Relaxed structures from a DFT study of Sn on Ag's site in Ag (Fm-3m)

They can include metastable forms and reference structures, such as a clean host or a free molecule. Learned potentials proposed many of the starting structures, and made any amorphous part.

A periodic cell (Ag215Sn), relaxed in r2SCAN:
216
Lattice="0 12.314 12.314 12.314 0 12.314 12.314 12.314 0" pbc="T T T"
Sn 0 0 0
Ag 2.081 2.081 0
Ag 4.112 4.112 0
Ag 6.157 6.157 0
Ag 8.202 8.202 0
Ag 10.233 10.233 0
Ag 2.081 0 2.081
Ag 0 2.081 2.081
Ag 4.113 2.058 2.058
Ag 2.058 4.113 2.058
Ag 6.159 4.107 2.054
Ag 4.107 6.159 2.054
Ag 8.207 6.155 2.054
Ag 6.155 8.207 2.054
Ag 10.256 8.201 2.058
Ag 12.314 10.233 2.081
Ag 8.201 10.256 2.058
Ag 10.233 12.314 2.081
Ag 4.112 0 4.112
Ag 2.058 2.058 4.113
Ag 6.159 2.054 4.107
Ag 0 4.112 4.112
Ag 4.109 4.109 4.109
Ag 8.209 4.105 4.105
Ag 2.054 6.159 4.107
Ag 6.157 6.157 4.106
Ag 10.26 6.155 4.107
Ag 4.105 8.209 4.105
Ag 8.205 8.205 4.109
Ag 12.314 8.202 4.112
Ag 6.155 10.26 4.107
Ag 10.256 10.256 4.113
Ag 8.202 12.314 4.112
Ag 12.314 12.314 4.124
Ag 6.157 0 6.157
Ag 4.107 2.054 6.159
Ag 8.207 2.054 6.155
Ag 2.054 4.107 6.159
Ag 6.157 4.106 6.157
Ag 10.26 4.107 6.155
Ag 0 6.157 6.157
Ag 4.106 6.157 6.157
Ag 8.208 6.157 6.157
Ag 12.314 6.157 6.157
Ag 2.054 8.207 6.155
Ag 6.157 8.208 6.157
Ag 10.26 8.207 6.159
Ag 14.368 8.207 6.159
Ag 4.107 10.26 6.155
Ag 8.207 10.26 6.159
Ag 12.314 10.258 6.161
Ag 16.421 10.26 6.159
Ag 6.157 12.314 6.157
Ag 10.258 12.314 6.161
Ag 14.37 12.314 6.161
Ag 8.207 14.368 6.159
Ag 12.314 14.37 6.161
Ag 10.26 16.421 6.159
Ag 8.202 0 8.202
Ag 6.155 2.054 8.207
Ag 10.256 2.058 8.201
Ag 4.105 4.105 8.209
Ag 8.205 4.109 8.205
Ag 12.314 4.112 8.202
Ag 2.054 6.155 8.207
Ag 6.157 6.157 8.208
Ag 10.26 6.159 8.207
Ag 14.368 6.159 8.207
Ag 0 8.202 8.202
Ag 4.109 8.205 8.205
Ag 8.209 8.209 8.209
Ag 12.314 8.209 8.209
Ag 16.419 8.209 8.209
Ag 2.058 10.256 8.201
Ag 6.159 10.26 8.207
Ag 10.261 10.261 8.21
Ag 14.366 10.261 8.21
Ag 18.469 10.26 8.207
Ag 4.112 12.314 8.202
Ag 8.209 12.314 8.209
Ag 12.314 12.314 8.21
Ag 16.418 12.314 8.209
Ag 6.159 14.368 8.207
Ag 10.261 14.366 8.21
Ag 14.366 14.366 8.21
Ag 8.209 16.419 8.209
Ag 12.314 16.418 8.209
Ag 10.26 18.469 8.207
Ag 10.233 0 10.233
Ag 12.314 2.081 10.233
Ag 0 10.233 10.233
Ag 2.081 12.314 10.233
Ag 8.201 2.058 10.256
Ag 6.155 4.107 10.26
Ag 10.256 4.113 10.256
Ag 4.107 6.155 10.26
Ag 8.207 6.159 10.26
Ag 12.314 6.161 10.258
Ag 16.421 6.159 10.26
Ag 2.058 8.201 10.256
Ag 6.159 8.207 10.26
Ag 10.261 8.21 10.261
Ag 14.366 8.21 10.261
Ag 18.469 8.207 10.26
Ag 4.113 10.256 10.256
Ag 8.21 10.261 10.261
Ag 12.314 10.263 10.263
Ag 16.418 10.261 10.261
Ag 6.161 12.314 10.258
Ag 10.263 12.314 10.263
Ag 14.365 12.314 10.263
Ag 18.467 12.314 10.258
Ag 8.21 14.366 10.261
Ag 12.314 14.365 10.263
Ag 16.418 14.366 10.261
Ag 6.159 16.421 10.26
Ag 10.261 16.418 10.261
Ag 14.366 16.418 10.261
Ag 8.207 18.469 10.26
Ag 12.314 18.467 10.258
Ag 10.233 2.081 12.314
Ag 8.202 4.112 12.314
Ag 12.314 4.124 12.314
Ag 6.157 6.157 12.314
Ag 10.258 6.161 12.314
Ag 14.37 6.161 12.314
Ag 4.112 8.202 12.314
Ag 8.209 8.209 12.314
Ag 12.314 8.21 12.314
Ag 16.418 8.209 12.314
Ag 2.081 10.233 12.314
Ag 6.161 10.258 12.314
Ag 10.263 10.263 12.314
Ag 14.365 10.263 12.314
Ag 18.467 10.258 12.314
Ag 4.124 12.314 12.314
Ag 8.21 12.314 12.314
Ag 12.314 12.314 12.314
Ag 16.418 12.314 12.314
Ag 20.504 12.314 12.314
Ag 6.161 14.37 12.314
Ag 10.263 14.365 12.314
Ag 14.365 14.365 12.314
Ag 18.467 14.37 12.314
Ag 8.209 16.418 12.314
Ag 12.314 16.418 12.314
Ag 16.418 16.418 12.314
Ag 10.258 18.467 12.314
Ag 14.37 18.467 12.314
Ag 12.314 20.504 12.314
Ag 8.207 6.159 14.368
Ag 12.314 6.161 14.37
Ag 6.159 8.207 14.368
Ag 10.261 8.21 14.366
Ag 14.366 8.21 14.366
Ag 8.21 10.261 14.366
Ag 12.314 10.263 14.365
Ag 16.418 10.261 14.366
Ag 6.161 12.314 14.37
Ag 10.263 12.314 14.365
Ag 14.365 12.314 14.365
Ag 18.467 12.314 14.37
Ag 8.21 14.366 14.366
Ag 12.314 14.365 14.365
Ag 16.418 14.366 14.366
Ag 20.515 14.372 14.372
Ag 10.261 16.418 14.366
Ag 14.366 16.418 14.366
Ag 18.469 16.421 14.368
Ag 22.57 16.427 14.372
Ag 12.314 18.467 14.37
Ag 16.421 18.469 14.368
Ag 14.372 20.515 14.372
Ag 16.427 22.57 14.372
Ag 10.26 6.159 16.421
Ag 8.209 8.209 16.419
Ag 12.314 8.209 16.418
Ag 6.159 10.26 16.421
Ag 10.261 10.261 16.418
Ag 14.366 10.261 16.418
Ag 8.209 12.314 16.418
Ag 12.314 12.314 16.418
Ag 16.418 12.314 16.418
Ag 10.261 14.366 16.418
Ag 14.366 14.366 16.418
Ag 18.469 14.368 16.421
Ag 22.57 14.372 16.427
Ag 12.314 16.418 16.418
Ag 16.419 16.419 16.419
Ag 20.519 16.423 16.423
Ag 14.368 18.469 16.421
Ag 18.471 18.471 16.42
Ag 16.423 20.519 16.423
Ag 14.372 22.57 16.427
Ag 10.26 8.207 18.469
Ag 8.207 10.26 18.469
Ag 12.314 10.258 18.467
Ag 10.258 12.314 18.467
Ag 14.37 12.314 18.467
Ag 12.314 14.37 18.467
Ag 16.421 14.368 18.469
Ag 14.368 16.421 18.469
Ag 18.471 16.42 18.471
Ag 16.42 18.471 18.471
Ag 20.522 18.471 18.471
Ag 18.471 20.522 18.471
Ag 12.314 12.314 20.504
Ag 14.372 14.372 20.515
Ag 16.423 16.423 20.519
Ag 18.471 18.471 20.522
Ag 20.519 20.519 20.519
Ag 22.57 22.57 20.515
Ag 16.427 14.372 22.57
Ag 14.372 16.427 22.57
Ag 22.57 20.515 22.57
Ag 20.515 22.57 22.57
